Relaxed structures from a DFT study of TiNI2 adsorbed on N/Ti-terminated TiN(100)

They can include metastable forms and reference structures, such as a clean host or a free molecule. Learned potentials proposed many of the starting structures, and made any amorphous part.

A slab (I2N49Ti49), relaxed in rev-vdW-DF2 with the first 48 atoms held:
100
Lattice="10.7848 0 0 -4.148 9.9552 0 0 0 22.5" pbc="T T F"
N 0.01 0 6
Ti 2.084 0.415 6
N 4.158 0.83 6
Ti 6.232 1.244 6
N 8.306 1.659 6
Ti -0.405 2.074 6
N 1.669 2.489 6
Ti 3.743 2.904 6
N 5.817 3.318 6
Ti 7.891 3.733 6
N -0.82 4.148 6
Ti 1.254 4.563 6
N 3.328 4.978 6
Ti 5.402 5.392 6
N 7.476 5.807 6
Ti -1.234 6.222 6
N 0.84 6.637 6
Ti 2.914 7.052 6
N 4.988 7.466 6
Ti 7.062 7.881 6
N -1.649 8.296 6
Ti 0.425 8.711 6
N 2.499 9.126 6
Ti 4.573 9.54 6
Ti 0.01 0 8.115
N 2.084 0.415 8.115
Ti 4.158 0.83 8.115
N 6.232 1.244 8.115
Ti 8.306 1.659 8.115
N -0.405 2.074 8.115
Ti 1.669 2.489 8.115
N 3.743 2.904 8.115
Ti 5.817 3.318 8.115
N 7.891 3.733 8.115
Ti -0.82 4.148 8.115
N 1.254 4.563 8.115
Ti 3.328 4.978 8.115
N 5.402 5.392 8.115
Ti 7.476 5.807 8.115
N -1.234 6.222 8.115
Ti 0.84 6.637 8.115
N 2.914 7.052 8.115
Ti 4.988 7.466 8.115
N 7.062 7.881 8.115
Ti -1.649 8.296 8.115
N 0.425 8.711 8.115
Ti 2.499 9.126 8.115
N 4.573 9.54 8.115
N 0.008 0.004 10.242
Ti 2.083 0.442 10.223
N 4.157 0.828 10.238
Ti 6.223 1.241 10.211
N 8.308 1.659 10.242
Ti -0.388 2.111 10.228
Ti 3.712 2.904 10.218
N 5.819 3.317 10.239
Ti 7.926 3.745 10.211
N 3.318 4.976 10.25
Ti 5.397 5.394 10.218
N 7.48 5.808 10.241
Ti -1.208 6.189 10.229
Ti 2.897 7.049 10.221
N 4.986 7.466 10.236
Ti 7.064 7.872 10.209
N -1.649 8.293 10.242
Ti 0.429 8.696 10.226
N 2.498 9.128 10.239
Ti 4.571 9.535 10.215
N 1.665 2.497 10.254
N -0.817 4.148 10.278
N 0.839 6.631 10.255
Ti 1.23 4.556 10.351
Ti 4.173 0.823 12.232
Ti 8.299 1.64 12.231
Ti 5.82 3.304 12.223
Ti 3.402 4.995 12.243
Ti 7.459 5.821 12.232
Ti 4.99 7.48 12.228
Ti -1.668 8.309 12.227
Ti 2.511 9.137 12.237
Ti 6.632 9.938 12.229
N 2.084 0.388 12.345
N -0.419 2.034 12.328
Ti 1.702 2.409 12.327
N 3.764 2.907 12.335
N -1.26 6.252 12.327
Ti 0.841 6.728 12.327
N 2.934 7.061 12.34
N 0.417 8.738 12.348
N 6.233 1.246 12.376
N 7.856 3.724 12.35
N 5.405 5.394 12.383
N 7.06 7.881 12.373
N 4.573 9.54 12.377
Ti -0.914 4.13 12.539
N 1.266 4.568 12.524
N -0.701 4.168 14.414
Ti 0.979 4.509 14.505
I 2.104 2.188 15.324
I 1.116 7.083 15.329

A slab (I2N49Ti49), relaxed in rev-vdW-DF2 with the first 48 atoms held:
100
Lattice="10.7848 0 0 -4.148 9.9552 0 0 0 22.5" pbc="T T F"
N 0.01 0 6
Ti 2.084 0.415 6
N 4.158 0.83 6
Ti 6.232 1.244 6
N 8.306 1.659 6
Ti -0.405 2.074 6
N 1.669 2.489 6
Ti 3.743 2.904 6
N 5.817 3.318 6
Ti 7.891 3.733 6
N -0.82 4.148 6
Ti 1.254 4.563 6
N 3.328 4.978 6
Ti 5.402 5.392 6
N 7.476 5.807 6
Ti -1.234 6.222 6
N 0.84 6.637 6
Ti 2.914 7.052 6
N 4.988 7.466 6
Ti 7.062 7.881 6
N -1.649 8.296 6
Ti 0.425 8.711 6
N 2.499 9.126 6
Ti 4.573 9.54 6
Ti 0.01 0 8.115
N 2.084 0.415 8.115
Ti 4.158 0.83 8.115
N 6.232 1.244 8.115
Ti 8.306 1.659 8.115
N -0.405 2.074 8.115
Ti 1.669 2.489 8.115
N 3.743 2.904 8.115
Ti 5.817 3.318 8.115
N 7.891 3.733 8.115
Ti -0.82 4.148 8.115
N 1.254 4.563 8.115
Ti 3.328 4.978 8.115
N 5.402 5.392 8.115
Ti 7.476 5.807 8.115
N -1.234 6.222 8.115
Ti 0.84 6.637 8.115
N 2.914 7.052 8.115
Ti 4.988 7.466 8.115
N 7.062 7.881 8.115
Ti -1.649 8.296 8.115
N 0.425 8.711 8.115
Ti 2.499 9.126 8.115
N 4.573 9.54 8.115
Ti 2.058 0.448 10.229
N 4.154 0.829 10.241
Ti 6.237 1.242 10.218
N 8.316 1.66 10.25
Ti 3.708 2.891 10.211
N 5.815 3.319 10.239
Ti 7.923 3.733 10.218
Ti 1.237 4.525 10.228
N 3.327 4.978 10.242
Ti 5.412 5.397 10.211
N 7.478 5.808 10.238
Ti -1.233 6.194 10.223
N 0.842 6.633 10.242
Ti 2.917 7.058 10.215
N 4.989 7.464 10.239
Ti 7.057 7.895 10.226
N -1.648 8.299 10.242
Ti 0.423 8.721 10.208
N 2.5 9.126 10.236
Ti 4.589 9.541 10.221
N 0.011 0.005 10.256
Ti -0.38 2.081 10.35
N 1.667 2.488 10.278
N -0.815 4.139 10.254
Ti 4.176 0.815 12.233
Ti 8.233 1.641 12.243
Ti 5.815 3.333 12.223
Ti 3.337 4.996 12.231
Ti 7.463 5.813 12.232
Ti 0.855 6.653 12.229
Ti 4.976 7.455 12.237
Ti -1.63 8.282 12.227
Ti 2.497 9.112 12.228
N 2.11 0.385 12.327
N 7.871 3.729 12.335
Ti -0.852 4.227 12.328
N 1.27 4.602 12.328
N -1.233 6.248 12.345
N 7.07 7.854 12.348
N 4.553 9.53 12.34
Ti 6.646 9.863 12.327
N 6.23 1.243 12.383
N 3.778 2.912 12.35
N 5.402 5.39 12.377
N 2.914 7.051 12.377
N 0.427 8.71 12.374
N -0.416 2.068 12.524
Ti 1.764 2.507 12.54
N 1.55 2.467 14.415
Ti -0.13 2.127 14.505
I -1.259 4.447 15.324
I 6.361 9.51 15.33
